Relaxed surfaces of FeMoO4 (C2/m)

Miller indices refer to the conventional cell with roughly a = 10.2 Å, b = 9.3 Å, c = 7.1 Å, beta = 107.7°. A slab's termination, or an adsorbate's site, needn't be the most stable one. Unless it was free, the lattice is the bulk crystal's, which may come from another functional.

A (110) slab with O2H added as an adsorbate (16 Fe, 1 H, 16 Mo and 66 O atoms, net moment 0.9 μB), relaxed in r2SCAN+U with the first 28 atoms held:
99
Lattice="8.8637 0 0 0.2053 10.9555 0 0 0 26.711" pbc="T T F"
O 2.652 2.072 6.386
O 7.183 7.551 6.386
O 8.622 1.984 6.46
O 4.267 4.759 6.513
O 4.291 7.462 6.459
O 8.802 10.237 6.514
O 1.428 4.675 6.595
O 5.963 10.154 6.596
Fe 1.388 0.553 6.773
O 5.464 2.136 6.78
O 7.424 4.627 6.76
Fe 5.921 6.031 6.775
O 1.131 7.614 6.778
O 3.095 10.104 6.759
Fe 6.996 0.755 6.88
Fe 2.666 6.232 6.877
Mo 3.991 3.03 7.081
Mo 8.874 3.702 7.113
Mo 8.524 8.509 7.08
Mo 4.546 9.179 7.112
O 1.438 0.47 8.739
O 5.97 5.945 8.742
O 6.969 1.096 8.845
O 3.685 3.14 8.808
O 0.188 3.458 8.829
O 2.637 6.574 8.841
O 8.219 8.616 8.808
O 4.724 8.935 8.828
Mo 1.738 0.276 10.453
Mo 6.57 1.017 10.544
Mo 6.281 5.752 10.455
Mo 2.234 6.498 10.537
O 7.77 4.887 10.746
O 6.522 10.164 10.738
O 3.42 10.343 10.733
O 5.05 1.839 10.756
Fe 3.585 3.276 10.805
Fe 0.363 3.501 10.836
O 1.988 4.701 10.776
O 0.721 7.325 10.786
Fe 8.113 8.76 10.805
Fe 4.893 8.972 10.83
O 4.93 4.81 11.144
O 0.582 10.301 11.133
O 1.929 1.962 11.174
O 6.473 7.431 11.183
O 7.894 2.038 11.32
O 3.553 7.486 11.341
O 3.487 3.457 12.88
O 7.999 8.95 12.896
O 6.419 0.691 13.019
O 5.102 9.019 13.026
O 0.575 3.548 13.088
O 2.123 6.133 13.18
Fe 2.14 2.001 13.392
Fe 7.78 2.21 13.393
O 6.329 3.662 13.398
O 5.066 6.284 13.449
Fe 6.688 7.481 13.408
Fe 3.46 7.687 13.415
O 1.978 9.12 13.401
O 3.592 0.612 13.474
O 0.504 0.796 13.457
O 8.171 6.1 13.644
Mo 4.812 4.474 13.651
Mo 0.472 9.947 13.676
Mo 5.291 10.704 13.746
Mo 0.783 5.194 13.888
O 2.298 2.018 15.384
O 7.605 2.331 15.365
O 4.442 4.391 15.355
O 6.761 7.604 15.389
O 3.407 7.965 15.369
O 8.968 9.864 15.381
O 5.626 10.535 15.454
O 1.123 4.954 15.591
Mo 2.5 1.804 17.102
Mo 7.349 2.461 17.101
Mo 7.047 7.314 17.084
Mo 3.111 7.998 17.105
Fe 4.392 4.77 17.314
O 8.528 6.404 17.29
O 3.968 0.902 17.436
O 5.899 3.374 17.449
O 1.636 8.869 17.448
Fe 8.949 10.21 17.356
Fe 5.687 10.452 17.43
O 1.111 0.807 17.643
O 2.901 6.254 17.566
O 5.696 6.285 17.645
O 7.107 0.737 17.693
O 8.73 3.377 17.733
O 2.738 3.532 17.721
Fe 1.112 4.979 17.656
O 4.478 8.92 17.811
O 7.332 9.006 17.773
O 1.069 5.287 19.494
O 1.086 6.656 19.881
H 1.093 6.561 20.842

A (110) slab with O2H added as an adsorbate (16 Fe, 1 H, 16 Mo and 66 O atoms, net moment 0.9 μB), relaxed in r2SCAN+U with the first 28 atoms held:
99
Lattice="8.8637 0 0 0.2053 10.9555 0 0 0 26.711" pbc="T T F"
O 2.652 2.072 6.386
O 7.183 7.551 6.386
O 8.622 1.984 6.46
O 4.267 4.759 6.513
O 4.291 7.462 6.459
O 8.802 10.237 6.514
O 1.428 4.675 6.595
O 5.963 10.154 6.596
Fe 1.388 0.553 6.773
O 5.464 2.136 6.78
O 7.424 4.627 6.76
Fe 5.921 6.031 6.775
O 1.131 7.614 6.778
O 3.095 10.104 6.759
Fe 6.996 0.755 6.88
Fe 2.666 6.232 6.877
Mo 3.991 3.03 7.081
Mo 8.874 3.702 7.113
Mo 8.524 8.509 7.08
Mo 4.546 9.179 7.112
O 1.438 0.47 8.739
O 5.97 5.945 8.742
O 6.969 1.096 8.845
O 3.685 3.14 8.808
O 0.188 3.458 8.829
O 2.637 6.574 8.841
O 8.219 8.616 8.808
O 4.724 8.935 8.828
Mo 1.736 0.275 10.453
Mo 6.569 1.018 10.544
Mo 6.28 5.75 10.455
Mo 2.235 6.498 10.537
O 7.768 4.884 10.742
O 6.521 10.164 10.738
O 3.417 10.338 10.735
O 5.047 1.837 10.754
Fe 3.585 3.276 10.806
Fe 0.362 3.5 10.836
O 1.987 4.702 10.777
O 0.722 7.326 10.788
Fe 8.111 8.758 10.806
Fe 4.894 8.972 10.831
O 4.93 4.809 11.144
O 0.576 10.302 11.129
O 1.929 1.96 11.175
O 6.475 7.428 11.186
O 7.89 2.04 11.322
O 3.557 7.482 11.34
O 3.488 3.456 12.881
O 7.992 8.953 12.9
O 6.412 0.694 13.019
O 5.11 9.019 13.028
O 0.575 3.545 13.086
O 2.125 6.129 13.187
Fe 2.138 2 13.385
Fe 7.777 2.21 13.397
O 6.326 3.666 13.405
Fe 6.687 7.483 13.414
Fe 3.464 7.691 13.412
O 1.973 9.116 13.388
O 3.588 0.607 13.48
O 0.5 0.794 13.455
O 5.072 6.288 13.451
O 8.168 6.1 13.607
Mo 4.809 4.478 13.656
Mo 0.471 9.946 13.676
Mo 5.29 10.704 13.75
Mo 0.775 5.194 13.88
O 2.285 2.021 15.376
O 7.587 2.323 15.364
O 4.435 4.402 15.359
O 6.817 7.574 15.393
O 3.408 8.002 15.361
O 8.979 9.86 15.383
O 5.632 10.531 15.457
O 1.081 4.968 15.59
Mo 2.487 1.814 17.094
Mo 7.33 2.462 17.101
Mo 7.056 7.305 17.101
Mo 3.111 8.019 17.097
Fe 4.381 4.774 17.327
O 3.957 0.915 17.427
O 8.524 6.379 17.38
Fe 8.94 10.221 17.356
Fe 5.681 10.465 17.435
O 5.878 3.375 17.45
O 1.628 8.87 17.465
O 1.103 0.815 17.638
O 2.901 6.277 17.55
O 5.684 6.3 17.641
O 7.099 0.734 17.7
O 8.7 3.381 17.726
O 2.722 3.55 17.695
Fe 1.123 4.996 17.665
O 4.472 8.938 17.816
O 7.331 9 17.777
O 1.118 5.309 19.508
O 2.345 5.033 20.172
H 2.189 5.482 21.013

A (110) slab with OH added as an adsorbate (16 Fe, 1 H, 16 Mo and 65 O atoms, net moment 0.6 μB), relaxed in r2SCAN+U with the first 28 atoms held:
98
Lattice="8.8637 0 0 0.2053 10.9555 0 0 0 26.711" pbc="T T F"
O 2.652 2.072 6.386
O 7.183 7.551 6.386
O 8.622 1.984 6.46
O 4.267 4.759 6.513
O 4.291 7.462 6.459
O 8.802 10.237 6.514
O 1.428 4.675 6.595
O 5.963 10.154 6.596
Fe 1.388 0.553 6.773
O 5.464 2.136 6.78
O 7.424 4.627 6.76
Fe 5.921 6.031 6.775
O 1.131 7.614 6.778
O 3.095 10.104 6.759
Fe 6.996 0.755 6.88
Fe 2.666 6.232 6.877
Mo 3.991 3.03 7.081
Mo 8.874 3.702 7.113
Mo 8.524 8.509 7.08
Mo 4.546 9.179 7.112
O 1.438 0.47 8.739
O 5.97 5.945 8.742
O 6.969 1.096 8.845
O 3.685 3.14 8.808
O 0.188 3.458 8.829
O 2.637 6.574 8.841
O 8.219 8.616 8.808
O 4.724 8.935 8.828
Mo 1.748 0.263 10.45
Mo 6.561 1.016 10.541
Mo 6.278 5.754 10.454
Mo 2.225 6.498 10.538
O 7.753 4.862 10.731
O 3.445 10.349 10.72
O 5.043 1.839 10.762
Fe 3.573 3.279 10.801
Fe 0.353 3.485 10.835
O 1.977 4.694 10.752
O 0.701 7.311 10.766
Fe 8.131 8.769 10.829
Fe 4.892 8.962 10.831
O 6.527 10.167 10.765
O 4.918 4.818 11.122
O 0.615 10.267 11.113
O 1.915 1.952 11.182
O 6.475 7.447 11.171
O 7.878 2.012 11.345
O 3.523 7.516 11.347
O 3.468 3.46 12.86
O 7.997 8.986 12.95
O 5.075 9.002 13.028
O 6.384 0.691 13.096
O 0.549 3.523 13.051
O 2.086 6.147 13.091
O 3.538 0.587 13.42
Fe 2.107 1.997 13.365
Fe 7.752 2.204 13.425
O 6.299 3.651 13.435
O 8.118 6.101 13.438
O 5.036 6.27 13.422
Fe 6.653 7.48 13.377
Fe 3.421 7.682 13.437
O 0.471 0.769 13.502
Mo 4.779 4.474 13.66
O 1.899 9.097 13.696
Mo 0.724 5.217 13.771
Mo 5.233 10.691 13.753
Mo 0.392 9.958 13.866
O 2.396 2.082 15.323
O 7.677 2.386 15.397
O 4.37 4.412 15.354
O 6.836 7.468 15.364
O 3.499 7.722 15.409
O 0.983 5.044 15.492
O 8.756 9.974 15.534
O 5.484 10.488 15.469
Mo 2.52 1.817 17.048
Mo 7.353 2.465 17.126
Mo 6.955 7.239 17.091
Mo 3.055 7.906 17.103
O 1.57 8.796 17.204
Fe 4.319 4.724 17.326
O 5.876 3.354 17.407
Fe 5.616 10.407 17.439
O 1.082 0.882 17.486
O 3.953 0.887 17.456
Fe 1.066 4.961 17.468
O 8.403 6.334 17.509
O 5.502 6.297 17.584
O 7.062 0.73 17.655
O 2.716 3.529 17.733
O 2.698 6.206 17.725
Fe 8.93 10.217 17.656
O 8.674 3.433 17.836
O 7.108 8.924 17.753
O 4.305 8.927 17.859
O 0.235 10.061 19.459
H 8.491 9.491 19.939

A (110) slab with OH added as an adsorbate (16 Fe, 1 H, 16 Mo and 65 O atoms, net moment 0.6 μB), relaxed in r2SCAN+U with the first 28 atoms held:
98
Lattice="8.8637 0 0 0.2053 10.9555 0 0 0 26.711" pbc="T T F"
O 2.652 2.072 6.386
O 7.183 7.551 6.386
O 8.622 1.984 6.46
O 4.267 4.759 6.513
O 4.291 7.462 6.459
O 8.802 10.237 6.514
O 1.428 4.675 6.595
O 5.963 10.154 6.596
Fe 1.388 0.553 6.773
O 5.464 2.136 6.78
O 7.424 4.627 6.76
Fe 5.921 6.031 6.775
O 1.131 7.614 6.778
O 3.095 10.104 6.759
Fe 6.996 0.755 6.88
Fe 2.666 6.232 6.877
Mo 3.991 3.03 7.081
Mo 8.874 3.702 7.113
Mo 8.524 8.509 7.08
Mo 4.546 9.179 7.112
O 1.438 0.47 8.739
O 5.97 5.945 8.742
O 6.969 1.096 8.845
O 3.685 3.14 8.808
O 0.188 3.458 8.829
O 2.637 6.574 8.841
O 8.219 8.616 8.808
O 4.724 8.935 8.828
Mo 1.749 0.267 10.45
Mo 6.564 1.016 10.543
Mo 6.276 5.752 10.454
Mo 2.227 6.499 10.539
O 1.981 4.694 10.748
O 7.752 4.862 10.732
O 3.445 10.352 10.722
O 5.046 1.84 10.764
Fe 3.573 3.277 10.801
Fe 0.357 3.489 10.83
O 0.702 7.312 10.763
Fe 8.133 8.77 10.827
Fe 4.895 8.963 10.829
O 6.528 10.167 10.76
O 4.914 4.817 11.123
O 0.616 10.272 11.118
O 1.917 1.954 11.178
O 6.478 7.446 11.168
O 7.885 2.015 11.338
O 3.526 7.52 11.345
O 3.46 3.463 12.87
O 8.005 8.987 12.947
O 0.558 3.532 13.046
O 5.092 8.994 13.028
O 6.407 0.687 13.08
O 2.079 6.157 13.075
O 3.562 0.587 13.424
Fe 2.127 2 13.383
Fe 7.767 2.204 13.415
O 6.299 3.643 13.417
O 8.115 6.099 13.449
O 5.042 6.267 13.418
Fe 6.657 7.48 13.371
Fe 3.425 7.68 13.432
O 0.502 0.783 13.493
Mo 4.786 4.472 13.657
O 1.904 9.106 13.69
Mo 5.251 10.687 13.744
Mo 0.727 5.22 13.769
Mo 0.401 9.97 13.852
O 2.469 2.042 15.352
O 7.716 2.429 15.373
O 4.388 4.41 15.354
O 6.825 7.483 15.364
O 3.48 7.701 15.395
O 1.004 5.049 15.488
O 8.764 9.999 15.52
O 5.513 10.505 15.462
Mo 2.596 1.799 17.076
Mo 7.393 2.496 17.107
Mo 6.944 7.262 17.089
Mo 3.014 7.891 17.087
O 1.533 8.798 17.187
Fe 4.34 4.716 17.327
O 5.899 3.356 17.406
Fe 5.621 10.392 17.432
O 1.165 0.874 17.526
O 4.034 0.859 17.514
Fe 1.073 4.983 17.468
O 8.411 6.389 17.501
O 7.164 0.772 17.628
O 5.528 6.281 17.585
Fe 8.952 10.249 17.645
O 2.688 6.186 17.725
O 7.049 8.971 17.742
O 2.767 3.503 17.751
O 8.716 3.463 17.827
O 4.263 8.874 17.85
O 0.212 10.029 19.444
H 8.433 9.468 19.887

A (110) slab (16 Fe, 16 Mo and 64 O atoms), relaxed in r2SCAN+U with the first 28 atoms held:
96
Lattice="8.8637 0 0 0.2053 10.9555 0 0 0 26.711" pbc="T T F"
O 2.652 2.072 6.386
O 7.183 7.551 6.386
O 8.622 1.984 6.46
O 4.267 4.759 6.513
O 4.291 7.462 6.459
O 8.802 10.237 6.514
O 1.428 4.675 6.595
O 5.963 10.154 6.596
Fe 1.388 0.553 6.773
O 5.464 2.136 6.78
O 7.424 4.627 6.76
Fe 5.921 6.031 6.775
O 1.131 7.614 6.778
O 3.095 10.104 6.759
Fe 6.996 0.755 6.88
Fe 2.666 6.232 6.877
Mo 3.991 3.03 7.081
Mo 8.874 3.702 7.113
Mo 8.524 8.509 7.08
Mo 4.546 9.179 7.112
O 1.438 0.47 8.739
O 5.97 5.945 8.742
O 6.969 1.096 8.845
O 3.685 3.14 8.808
O 0.188 3.458 8.829
O 2.637 6.574 8.841
O 8.219 8.616 8.808
O 4.724 8.935 8.828
Mo 1.748 0.279 10.452
Mo 6.571 1.023 10.545
Mo 6.28 5.754 10.455
Mo 2.239 6.5 10.54
O 7.766 4.88 10.735
O 3.437 10.358 10.731
O 5.054 1.849 10.771
Fe 3.587 3.284 10.806
Fe 0.365 3.498 10.826
O 1.993 4.694 10.751
O 0.722 7.326 10.764
Fe 8.121 8.763 10.804
Fe 4.898 8.973 10.824
O 6.526 10.172 10.752
O 1.94 1.961 11.176
O 4.931 4.815 11.151
O 6.471 7.439 11.173
O 0.604 10.296 11.152
O 7.897 2.029 11.328
O 3.562 7.506 11.327
O 3.469 3.478 12.9
O 8.017 8.951 12.888
O 0.577 3.544 13.044
O 5.11 9.011 13.042
O 6.442 0.685 13.056
O 2.091 6.172 13.055
Fe 2.151 2.011 13.408
Fe 7.797 2.213 13.41
O 6.314 3.642 13.435
Fe 6.675 7.484 13.392
Fe 3.453 7.688 13.411
O 1.994 9.136 13.436
O 3.609 0.623 13.481
O 0.537 0.811 13.466
O 8.127 6.095 13.503
O 5.047 6.279 13.465
Mo 4.805 4.474 13.68
Mo 0.478 9.958 13.669
Mo 0.756 5.227 13.768
Mo 5.295 10.699 13.752
O 2.391 2.017 15.409
O 7.73 2.41 15.394
O 4.423 4.4 15.383
O 6.819 7.538 15.395
O 3.311 7.823 15.395
O 8.947 9.889 15.371
O 1.085 5.036 15.477
O 5.607 10.528 15.467
Mo 2.576 1.79 17.125
Mo 7.432 2.507 17.127
Mo 7.01 7.306 17.11
Mo 3.012 7.941 17.127
Fe 4.4 4.738 17.349
Fe 8.926 10.269 17.328
O 5.944 3.369 17.447
Fe 1.131 4.986 17.449
O 8.484 6.418 17.446
O 1.557 8.865 17.449
Fe 5.681 10.415 17.428
O 4.029 0.851 17.499
O 1.161 0.835 17.649
O 5.635 6.286 17.637
O 7.212 0.786 17.688
O 2.757 6.208 17.71
O 7.227 9.051 17.746
O 2.809 3.498 17.775
O 8.77 3.472 17.829
O 4.369 8.85 17.803

A (110) slab with O added as an adsorbate (16 Fe, 16 Mo and 65 O atoms, net moment 8 μB), relaxed in r2SCAN+U with the first 28 atoms held:
97
Lattice="8.8637 0 0 0.2053 10.9555 0 0 0 26.711" pbc="T T F"
O 2.652 2.072 6.386
O 7.183 7.551 6.386
O 8.622 1.984 6.46
O 4.267 4.759 6.513
O 4.291 7.462 6.459
O 8.802 10.237 6.514
O 1.428 4.675 6.595
O 5.963 10.154 6.596
Fe 1.388 0.553 6.773
O 5.464 2.136 6.78
O 7.424 4.627 6.76
Fe 5.921 6.031 6.775
O 1.131 7.614 6.778
O 3.095 10.104 6.759
Fe 6.996 0.755 6.88
Fe 2.666 6.232 6.877
Mo 3.991 3.03 7.081
Mo 8.874 3.702 7.113
Mo 8.524 8.509 7.08
Mo 4.546 9.179 7.112
O 1.438 0.47 8.739
O 5.97 5.945 8.742
O 6.969 1.096 8.845
O 3.685 3.14 8.808
O 0.188 3.458 8.829
O 2.637 6.574 8.841
O 8.219 8.616 8.808
O 4.724 8.935 8.828
Mo 1.753 0.306 10.441
Mo 6.323 5.709 10.44
Mo 6.52 1.014 10.53
Mo 2.22 6.516 10.526
O 5.006 1.857 10.744
O 7.821 4.843 10.696
O 0.701 7.336 10.744
O 6.457 10.145 10.7
O 3.443 10.401 10.69
Fe 3.598 3.308 10.814
Fe 0.369 3.481 10.816
O 1.991 4.712 10.757
Fe 8.088 8.786 10.782
Fe 4.902 8.946 10.821
O 4.975 4.769 11.115
O 0.617 10.288 11.114
O 1.92 2.027 11.157
O 6.479 7.389 11.198
O 7.855 2.042 11.294
O 3.57 7.535 11.291
O 8.024 8.945 12.811
O 0.563 3.548 12.908
O 3.455 3.53 12.923
O 6.364 0.691 12.959
O 5.105 8.971 12.982
O 2.06 6.24 13.077
Fe 2.123 2.032 13.243
Fe 6.656 7.501 13.241
O 3.54 0.619 13.341
Fe 7.758 2.198 13.331
O 8.068 6.116 13.315
Fe 3.449 7.697 13.291
O 2.052 9.11 13.286
O 0.553 0.797 13.365
O 4.97 6.335 13.392
Mo 0.534 9.942 13.543
O 6.241 3.728 13.576
Mo 0.684 5.246 13.646
Mo 5.225 10.697 13.658
Mo 4.725 4.559 13.757
O 6.877 7.576 15.148
O 2.324 2.052 15.176
O 3.317 7.863 15.22
O 8.988 9.855 15.239
O 7.662 2.311 15.288
O 4.248 4.605 15.44
O 0.91 4.988 15.352
O 5.569 10.548 15.36
Mo 2.498 1.82 16.895
Mo 7.028 7.317 16.865
Mo 3.039 7.957 16.942
Mo 7.268 2.532 16.989
O 5.767 3.424 17.198
Fe 8.873 10.268 17.176
O 3.952 0.908 17.295
Fe 1.12 4.954 17.284
O 5.601 6.341 17.299
O 8.479 6.402 17.261
O 1.553 8.823 17.282
Fe 5.641 10.467 17.305
O 1.08 0.858 17.41
O 2.607 3.559 17.52
Fe 4.307 4.826 17.458
O 2.801 6.162 17.462
O 7.183 9.064 17.515
O 7.043 0.807 17.592
O 8.59 3.51 17.648
O 4.357 8.962 17.585
O 4.423 4.775 19.058

A (110) slab with O added as an adsorbate (16 Fe, 16 Mo and 65 O atoms, net moment 0.6 μB), relaxed in r2SCAN+U with the first 28 atoms held:
97
Lattice="8.8637 0 0 0.2053 10.9555 0 0 0 26.711" pbc="T T F"
O 2.652 2.072 6.386
O 7.183 7.551 6.386
O 8.622 1.984 6.46
O 4.267 4.759 6.513
O 4.291 7.462 6.459
O 8.802 10.237 6.514
O 1.428 4.675 6.595
O 5.963 10.154 6.596
Fe 1.388 0.553 6.773
O 5.464 2.136 6.78
O 7.424 4.627 6.76
Fe 5.921 6.031 6.775
O 1.131 7.614 6.778
O 3.095 10.104 6.759
Fe 6.996 0.755 6.88
Fe 2.666 6.232 6.877
Mo 3.991 3.03 7.081
Mo 8.874 3.702 7.113
Mo 8.524 8.509 7.08
Mo 4.546 9.179 7.112
O 1.438 0.47 8.739
O 5.97 5.945 8.742
O 6.969 1.096 8.845
O 3.685 3.14 8.808
O 0.188 3.458 8.829
O 2.637 6.574 8.841
O 8.219 8.616 8.808
O 4.724 8.935 8.828
Mo 1.742 0.274 10.451
Mo 6.553 1.019 10.541
Mo 6.282 5.739 10.452
Mo 2.231 6.494 10.538
O 7.774 4.87 10.722
O 3.422 10.337 10.729
O 5.029 1.83 10.765
Fe 3.592 3.289 10.83
Fe 0.356 3.483 10.835
O 1.989 4.691 10.765
O 0.714 7.317 10.762
Fe 8.106 8.756 10.8
Fe 4.886 8.961 10.836
O 6.508 10.17 10.754
O 4.944 4.788 11.113
O 0.586 10.294 11.112
O 1.935 1.966 11.171
O 6.448 7.429 11.182
O 3.546 7.489 11.346
O 7.848 2.04 11.35
O 3.462 3.496 12.934
O 7.998 8.941 12.858
O 0.537 3.523 13.037
O 6.414 0.669 13.093
O 2.06 6.164 13.105
O 5.078 9.002 13.054
O 3.584 0.623 13.433
O 0.495 0.789 13.412
Fe 2.117 2.002 13.377
Fe 7.745 2.205 13.442
O 8.078 6.073 13.411
Fe 6.64 7.474 13.363
Fe 3.423 7.678 13.437
O 1.965 9.125 13.44
O 5.006 6.25 13.494
O 6.233 3.618 13.684
Mo 0.445 9.951 13.662
Mo 4.721 4.478 13.849
Mo 0.696 5.216 13.759
Mo 5.256 10.695 13.773
O 6.936 7.562 15.313
O 2.288 1.964 15.355
O 7.824 2.238 15.408
O 3.344 7.854 15.403
O 8.892 9.899 15.353
O 4.215 4.491 15.505
O 0.927 5.027 15.48
O 5.508 10.525 15.496
Mo 7.016 7.303 17.044
Mo 2.409 1.767 17.087
Mo 7.371 2.432 17.101
Mo 3.015 7.941 17.134
O 5.883 3.323 17.179
Fe 8.843 10.206 17.329
O 5.551 6.398 17.439
O 1.533 8.831 17.395
O 3.865 0.869 17.503
Fe 1.061 4.953 17.452
O 8.433 6.354 17.469
Fe 5.573 10.456 17.471
O 0.955 0.826 17.583
O 7.009 0.734 17.719
O 2.559 3.47 17.692
Fe 4.381 4.699 17.696
O 2.698 6.217 17.674
O 7.221 9.016 17.716
O 8.621 3.458 17.847
O 4.323 8.934 17.843
O 4.561 4.576 19.333

A (110) slab with O added as an adsorbate (16 Fe, 16 Mo and 65 O atoms, net moment 0.6 μB), relaxed in r2SCAN+U with the first 28 atoms held:
97
Lattice="8.8637 0 0 0.2053 10.9555 0 0 0 26.711" pbc="T T F"
O 2.652 2.072 6.386
O 7.183 7.551 6.386
O 8.622 1.984 6.46
O 4.267 4.759 6.513
O 4.291 7.462 6.459
O 8.802 10.237 6.514
O 1.428 4.675 6.595
O 5.963 10.154 6.596
Fe 1.388 0.553 6.773
O 5.464 2.136 6.78
O 7.424 4.627 6.76
Fe 5.921 6.031 6.775
O 1.131 7.614 6.778
O 3.095 10.104 6.759
Fe 6.996 0.755 6.88
Fe 2.666 6.232 6.877
Mo 3.991 3.03 7.081
Mo 8.874 3.702 7.113
Mo 8.524 8.509 7.08
Mo 4.546 9.179 7.112
O 1.438 0.47 8.739
O 5.97 5.945 8.742
O 6.969 1.096 8.845
O 3.685 3.14 8.808
O 0.188 3.458 8.829
O 2.637 6.574 8.841
O 8.219 8.616 8.808
O 4.724 8.935 8.828
Mo 1.74 0.272 10.451
Mo 6.555 1.02 10.542
Mo 6.283 5.744 10.452
Mo 2.233 6.494 10.539
O 7.773 4.872 10.721
O 6.514 10.17 10.749
O 3.42 10.337 10.731
O 5.029 1.831 10.761
Fe 3.595 3.29 10.828
Fe 0.358 3.483 10.834
O 1.99 4.691 10.763
O 0.716 7.318 10.767
Fe 8.105 8.754 10.801
Fe 4.888 8.964 10.831
O 4.942 4.796 11.12
O 0.582 10.292 11.112
O 1.939 1.965 11.168
O 6.452 7.434 11.174
O 7.852 2.044 11.348
O 3.55 7.492 11.341
O 3.471 3.494 12.93
O 7.993 8.944 12.868
O 0.557 3.511 13.037
O 5.087 9.009 13.046
O 6.404 0.678 13.075
O 2.088 6.154 13.106
O 3.579 0.619 13.448
O 0.499 0.787 13.409
Fe 2.121 2.002 13.371
Fe 7.747 2.204 13.438
O 8.101 6.064 13.404
Fe 6.667 7.47 13.38
Fe 3.434 7.677 13.429
O 1.967 9.119 13.423
O 5.038 6.269 13.488
O 6.238 3.629 13.673
Mo 0.453 9.95 13.661
Mo 4.73 4.492 13.831
Mo 0.713 5.206 13.755
Mo 5.259 10.695 13.77
O 7.042 7.523 15.341
O 2.27 1.979 15.355
O 7.788 2.219 15.396
O 3.385 7.898 15.381
O 8.915 9.9 15.355
O 4.225 4.514 15.486
O 0.94 5.025 15.478
O 5.532 10.524 15.49
Mo 2.398 1.785 17.085
Mo 7.317 2.418 17.088
Mo 7.108 7.281 17.069
Mo 3.055 7.965 17.116
O 5.831 3.323 17.178
Fe 8.866 10.192 17.332
O 1.552 8.819 17.396
O 3.871 0.913 17.485
Fe 1.07 4.93 17.451
O 8.528 6.326 17.542
O 5.642 6.395 17.46
Fe 5.58 10.467 17.468
O 0.985 0.803 17.588
O 2.812 6.244 17.638
O 6.995 0.714 17.721
O 2.505 3.508 17.687
Fe 4.393 4.738 17.686
O 7.272 8.991 17.732
O 8.57 3.397 17.842
O 4.36 8.958 17.839
O 4.544 4.592 19.323

A (110) slab with O2H added as an adsorbate (16 Fe, 1 H, 16 Mo and 66 O atoms, net moment 0.8 μB), relaxed in r2SCAN+U with the first 28 atoms held:
99
Lattice="8.8637 0 0 0.2053 10.9555 0 0 0 26.711" pbc="T T F"
O 2.652 2.072 6.386
O 7.183 7.551 6.386
O 8.622 1.984 6.46
O 4.267 4.759 6.513
O 4.291 7.462 6.459
O 8.802 10.237 6.514
O 1.428 4.675 6.595
O 5.963 10.154 6.596
Fe 1.388 0.553 6.773
O 5.464 2.136 6.78
O 7.424 4.627 6.76
Fe 5.921 6.031 6.775
O 1.131 7.614 6.778
O 3.095 10.104 6.759
Fe 6.996 0.755 6.88
Fe 2.666 6.232 6.877
Mo 3.991 3.03 7.081
Mo 8.874 3.702 7.113
Mo 8.524 8.509 7.08
Mo 4.546 9.179 7.112
O 1.438 0.47 8.739
O 5.97 5.945 8.742
O 6.969 1.096 8.845
O 3.685 3.14 8.808
O 0.188 3.458 8.829
O 2.637 6.574 8.841
O 8.219 8.616 8.808
O 4.724 8.935 8.828
Mo 1.751 0.266 10.449
Mo 6.564 1.019 10.542
Mo 6.282 5.76 10.454
Mo 2.234 6.5 10.541
O 1.978 4.696 10.749
O 7.758 4.869 10.728
O 3.449 10.355 10.722
O 5.046 1.844 10.76
Fe 3.577 3.284 10.8
Fe 0.356 3.486 10.831
O 0.714 7.321 10.771
Fe 8.136 8.771 10.824
Fe 4.9 8.97 10.826
O 6.535 10.17 10.761
O 4.925 4.827 11.144
O 0.617 10.273 11.123
O 1.921 1.955 11.175
O 6.485 7.45 11.165
O 7.882 2.019 11.342
O 3.544 7.517 11.335
O 3.472 3.467 12.856
O 0.568 3.51 13.049
O 5.096 9.015 13.028
O 8.004 8.987 12.952
O 6.386 0.7 13.078
O 2.122 6.147 13.075
O 3.548 0.592 13.432
Fe 2.119 2 13.357
Fe 7.759 2.201 13.428
O 6.307 3.66 13.43
O 8.151 6.092 13.424
O 5.07 6.292 13.435
Fe 6.688 7.478 13.388
Fe 3.452 7.683 13.422
O 0.476 0.775 13.497
Mo 4.795 4.485 13.64
O 1.929 9.1 13.628
Mo 0.752 5.209 13.753
Mo 0.426 9.954 13.836
Mo 5.246 10.698 13.755
O 2.359 2.073 15.326
O 4.38 4.428 15.337
O 7.596 2.385 15.403
O 6.982 7.449 15.372
O 3.528 7.81 15.398
O 1.014 5.045 15.475
O 8.841 9.95 15.52
O 5.517 10.509 15.472
Mo 2.483 1.825 17.05
Mo 7.273 2.474 17.132
Mo 7.109 7.258 17.1
Mo 3.124 7.931 17.106
Fe 4.36 4.79 17.302
O 1.599 8.751 17.282
Fe 5.635 10.442 17.446
O 1.075 0.841 17.5
O 3.946 0.942 17.46
O 5.805 3.4 17.461
Fe 1.088 4.928 17.453
O 8.554 6.32 17.55
O 5.659 6.353 17.577
Fe 8.947 10.189 17.621
O 7.042 0.739 17.689
O 2.594 3.552 17.712
O 2.895 6.206 17.691
O 7.214 8.969 17.711
O 8.605 3.373 17.838
O 4.358 8.969 17.865
O 0.323 10.08 19.465
O 8.91 8.812 20.048
H 0.459 8.931 20.914
